Relaxed surfaces of Cu2Ir4Ga9 (P-4c2)

Miller indices refer to the conventional cell with roughly a = 5.8 Å, c = 27.9 Å. A slab's termination, or an adsorbate's site, needn't be the most stable one. Unless it was free, the lattice is the bulk crystal's, which may come from another functional.

A (102) slab (16 Cu, 72 Ga and 32 Ir atoms), relaxed in r2SCAN with the first 42 atoms held:
120
Lattice="5.7105 0 0 0 30.9176 0 0 0 23.8765" pbc="T T F"
Ga 3.701 3.312 9.945
Ga 2.01 18.771 9.945
Ga 4.76 11.294 10.419
Ga 0.951 26.752 10.419
Ir 2.855 1.175 10.7
Ga 4.744 6.317 10.712
Ir 0 8.876 10.688
Ir 2.855 16.633 10.7
Ga 0.967 21.776 10.712
Ir 0 24.334 10.688
Ga 4.389 14.725 10.899
Ga 1.322 30.183 10.899
Ga 1.965 13.188 10.98
Ga 3.746 28.647 10.98
Ga 1.157 4.632 11.129
Cu 2.855 9.899 11.095
Ga 4.554 20.091 11.129
Cu 2.855 25.358 11.095
Cu 0 2.395 11.185
Cu 0 17.854 11.185
Ga 1.977 7.559 11.41
Ga 3.733 23.018 11.41
Cu 2.855 5.62 12.467
Ga 0.951 10.448 12.544
Cu 0 13.349 12.467
Cu 2.855 21.079 12.467
Ga 4.76 25.907 12.544
Cu 0 28.808 12.467
Ga 4.567 0.72 12.568
Ga 1.144 16.179 12.568
Ga 2.01 2.211 12.715
Ga 3.701 17.67 12.715
Ga 4.554 3.984 12.761
Ga 4.346 8.791 12.817
Ga 1.157 19.443 12.761
Ga 1.365 24.249 12.817
Ir 0 6.691 12.893
Ir 2.855 14.451 12.904
Ir 0 22.15 12.893
Ir 2.855 29.909 12.904
Ga 3.746 12.211 13.437
Ga 1.965 27.67 13.437
Cu 5.682 0.543 7.317
Ga 4.703 2.866 7.335
Cu 0.029 16.001 7.317
Ga 1.008 18.324 7.335
Cu 2.348 8.848 7.364
Cu 3.362 24.307 7.364
Ga 4.527 6.362 7.521
Ga 4.1 10.773 7.476
Ga 1.183 21.821 7.521
Ga 1.611 26.232 7.476
Ga 2.147 3.786 7.596
Ga 1.613 14.053 7.554
Ga 3.563 19.244 7.596
Ga 4.097 29.512 7.554
Ir 3.034 1.087 7.733
Ir 5.388 8.748 7.673
Ir 2.676 16.546 7.733
Ir 0.323 24.207 7.673
Ga 4.031 14.402 8.013
Ga 1.679 29.86 8.013
Ga 1.072 7.048 8.687
Ga 1.095 10.567 8.742
Ga 4.638 22.507 8.687
Ga 4.616 26.026 8.742
Ir 0.057 4.512 8.882
Ir 2.879 12.284 8.91
Ir 5.654 19.97 8.882
Ir 2.832 27.743 8.91
Ga 1.098 1.943 9.064
Ga 4.613 17.402 9.064
Ir 2.883 5.557 9.295
Ga 3.64 8.261 9.336
Ir 2.828 21.016 9.295
Ga 2.071 23.72 9.336
Ir 0.052 13.299 9.391
Ir 5.659 28.758 9.391
Ga 4.721 0.215 9.564
Ga 0.99 15.674 9.564
Ga 1.061 4.842 14.131
Ga 4.747 15.354 14.112
Ga 4.649 20.301 14.131
Ga 0.964 30.813 14.112
Ir 0.072 2.376 14.298
Ir 2.902 10.07 14.325
Ir 5.639 17.835 14.298
Ir 2.809 25.529 14.325
Ga 1.184 8.358 14.444
Ga 4.527 23.817 14.444
Ga 3.85 6.253 14.554
Ga 1.314 13.378 14.611
Ga 1.861 21.712 14.554
Ga 4.397 28.837 14.611
Ir 0.021 11.126 14.713
Ir 5.689 26.585 14.713
Ir 2.958 3.397 14.812
Ir 2.752 18.856 14.812
Ga 4.053 1.093 15.428
Ga 1.657 16.551 15.428
Ga 4.73 9.014 15.812
Ga 0.981 24.472 15.812
Ir 0.181 6.58 15.865
Ir 3.102 14.658 15.914
Ir 5.529 22.038 15.865
Ir 2.608 30.117 15.914
Ga 1.626 1.555 16.116
Ga 4.935 4.254 16.065
Ga 4.084 17.014 16.116
Ga 0.775 19.713 16.065
Cu 2.73 7.617 16.175
Ga 1.975 11.392 16.235
Ga 4.4 12.582 16.197
Cu 2.98 23.076 16.175
Ga 3.735 26.851 16.235
Ga 1.311 28.04 16.197
Cu 0.052 14.821 16.29
Cu 5.659 30.28 16.29
Ga 2.098 5.166 16.524
Ga 3.613 20.625 16.524

A (102) slab (16 Cu, 72 Ga and 32 Ir atoms), relaxed in r2SCAN with the first 42 atoms held:
120
Lattice="5.7105 0 0 0 30.9176 0 0 0 24.9333" pbc="T T F"
Ga 2.01 14.552 11.002
Ga 3.701 30.011 11.002
Ga 4.76 7.075 11.475
Ga 0.951 22.533 11.475
Ir 0 4.657 11.745
Ir 0 20.115 11.745
Ga 4.744 2.098 11.768
Ir 2.855 12.414 11.756
Ga 0.967 17.557 11.768
Ir 2.855 27.873 11.756
Ga 1.965 8.969 12.037
Ga 4.389 10.506 11.956
Ga 3.746 24.428 12.037
Ga 1.322 25.964 11.956
Ga 1.157 0.413 12.186
Cu 2.855 5.68 12.152
Cu 0 13.635 12.242
Ga 4.554 15.872 12.186
Cu 2.855 21.139 12.152
Cu 0 29.094 12.242
Ga 1.977 3.34 12.467
Ga 3.733 18.799 12.467
Cu 2.855 1.401 13.523
Cu 0 9.13 13.523
Cu 2.855 16.86 13.523
Cu 0 24.589 13.523
Ga 0.951 6.23 13.601
Ga 1.144 11.96 13.625
Ga 4.76 21.688 13.601
Ga 4.567 27.419 13.625
Ga 3.701 13.451 13.772
Ga 1.157 15.224 13.818
Ga 2.01 28.909 13.772
Ga 4.554 30.682 13.818
Ir 0 2.472 13.949
Ga 4.346 4.572 13.874
Ir 0 17.931 13.949
Ga 1.365 20.03 13.874
Ir 2.855 10.232 13.961
Ir 2.855 25.69 13.961
Ga 3.746 7.992 14.493
Ga 1.965 23.451 14.493
Ga 4.719 21.56 7.232
Cu 3.124 19.816 8.241
Ga 4.562 23.883 8.265
Cu 2.353 4.613 8.422
Cu 0.033 11.77 8.368
Ga 0.995 14.095 8.388
Cu 0.145 27.296 8.446
Ga 4.717 29.533 8.397
Ga 4.099 6.557 8.535
Ga 4.481 2.143 8.586
Ga 1.611 9.83 8.605
Ga 1.169 17.604 8.561
Ga 1.675 21.945 8.563
Ga 2.126 30.535 8.647
Ir 5.369 4.524 8.724
Ga 3.571 14.989 8.656
Ir 0.22 20.003 8.656
Ir 2.689 12.34 8.787
Ir 2.847 28.008 8.777
Ga 1.901 25.632 9.023
Ga 4.025 10.185 9.077
Ga 1.049 2.827 9.741
Ga 1.097 6.329 9.805
Ga 4.649 18.266 9.767
Ir 0.026 0.326 9.947
Ir 5.655 15.749 9.934
Ir 2.871 8.061 9.966
Ir 2.823 23.47 10.006
Ga 4.628 13.162 10.127
Ga 4.438 21.578 10.121
Ga 4.279 26.542 10.181
Ga 1.058 28.753 10.207
Ir 2.813 16.806 10.308
Ir 2.857 1.357 10.399
Ga 3.633 4.05 10.405
Ir 0.05 9.08 10.448
Ga 2.038 19.514 10.393
Ir 5.706 24.544 10.397
Ga 0.993 11.454 10.613
Ga 1.054 0.635 15.196
Ga 4.741 11.175 15.155
Ga 0.985 26.603 15.175
Ir 2.899 5.855 15.381
Ir 5.603 13.668 15.367
Ir 2.82 21.323 15.357
Ir 0.08 29.087 15.371
Ga 1.194 4.131 15.497
Ga 4.601 16.249 15.523
Ga 4.478 19.506 15.49
Ga 3.855 2.02 15.615
Ga 4.486 24.788 15.643
Ga 1.322 9.16 15.677
Ir 2.715 14.65 15.731
Ga 2.013 17.225 15.685
Ir 5.651 22.476 15.748
Ir 0.014 6.923 15.768
Ir 2.96 30.124 15.855
Ga 1.641 12.387 16.469
Ga 4.025 27.832 16.477
Ir 0.176 2.376 16.932
Ga 4.738 4.807 16.867
Ir 0.128 17.99 16.906
Ga 0.851 20.463 16.879
Ir 3.094 10.482 16.961
Ir 2.656 25.878 16.994
Ga 4.939 0.044 17.136
Ga 4.045 12.843 17.146
Cu 2.733 19.04 17.078
Ga 3.597 22.894 17.143
Cu 2.744 3.409 17.229
Ga 4.369 8.388 17.242
Ga 0.735 15.496 17.214
Ga 1.633 28.27 17.194
Ga 1.957 7.14 17.308
Cu 0.052 10.623 17.317
Ga 1.155 23.96 17.268
Cu 5.682 26.222 17.385
Ga 2.099 0.969 17.585

A (001) slab (8 Cu, 36 Ga and 16 Ir atoms), relaxed in r2SCAN with the first 40 atoms held:
60
Lattice="5.7105 0 0 0 5.7105 0 0 0 42.0939" pbc="T T F"
Ga 2.01 1.365 11.648
Ga 3.701 4.346 11.648
Cu 0 2.855 12.042
Ga 4.567 0.951 13.087
Ga 1.144 4.76 13.087
Ir 2.855 2.855 13.355
Ir 2.855 0 14.569
Ga 1.322 1.965 15.055
Ga 4.389 3.746 15.055
Cu 0 0 15.754
Ga 3.746 1.322 16.453
Ga 1.965 4.389 16.453
Ir 0 2.855 16.939
Ir 2.855 2.855 18.153
Ga 0.951 1.144 18.421
Ga 4.76 4.567 18.421
Cu 2.855 0 19.467
Ga 4.346 2.01 19.861
Ga 1.365 3.701 19.861
Ir 0 0 20.569
Ga 1.977 1.157 21.525
Ga 3.733 4.554 21.525
Ir 0 2.855 21.784
Ga 4.744 0.967 22.937
Cu 2.855 2.855 22.937
Ga 0.967 4.744 22.937
Ir 2.855 0 24.09
Ga 1.157 1.977 24.349
Ga 4.554 3.733 24.349
Ir 0 0 25.305
Ga 3.701 1.365 26.013
Ga 2.01 4.346 26.013
Cu 0 2.855 26.407
Ga 1.144 0.951 27.453
Ga 4.567 4.76 27.453
Ir 2.855 2.855 27.721
Ir 2.855 0 28.935
Ga 4.389 1.965 29.421
Ga 1.322 3.746 29.421
Cu 0 0 30.12
Ga 3.948 1.198 6.844
Ga 1.763 4.513 6.844
Ir 0 2.855 7.698
Ga 1.119 0.905 8.449
Cu 2.855 2.855 8.401
Ga 4.592 4.805 8.449
Ir 2.855 0 9.789
Ga 4.587 1.874 9.824
Ga 1.123 3.837 9.824
Ir 0 0 10.971
Ga 1.957 1.317 30.861
Ga 3.753 4.393 30.861
Ir 0 2.855 31.264
Ir 2.855 2.855 32.689
Cu 2.855 0 33.004
Ga 4.865 1.344 32.959
Ga 0.845 4.367 32.959
Ga 1.542 1.796 34.382
Ga 4.168 3.914 34.382
Ir 0 0 34.724
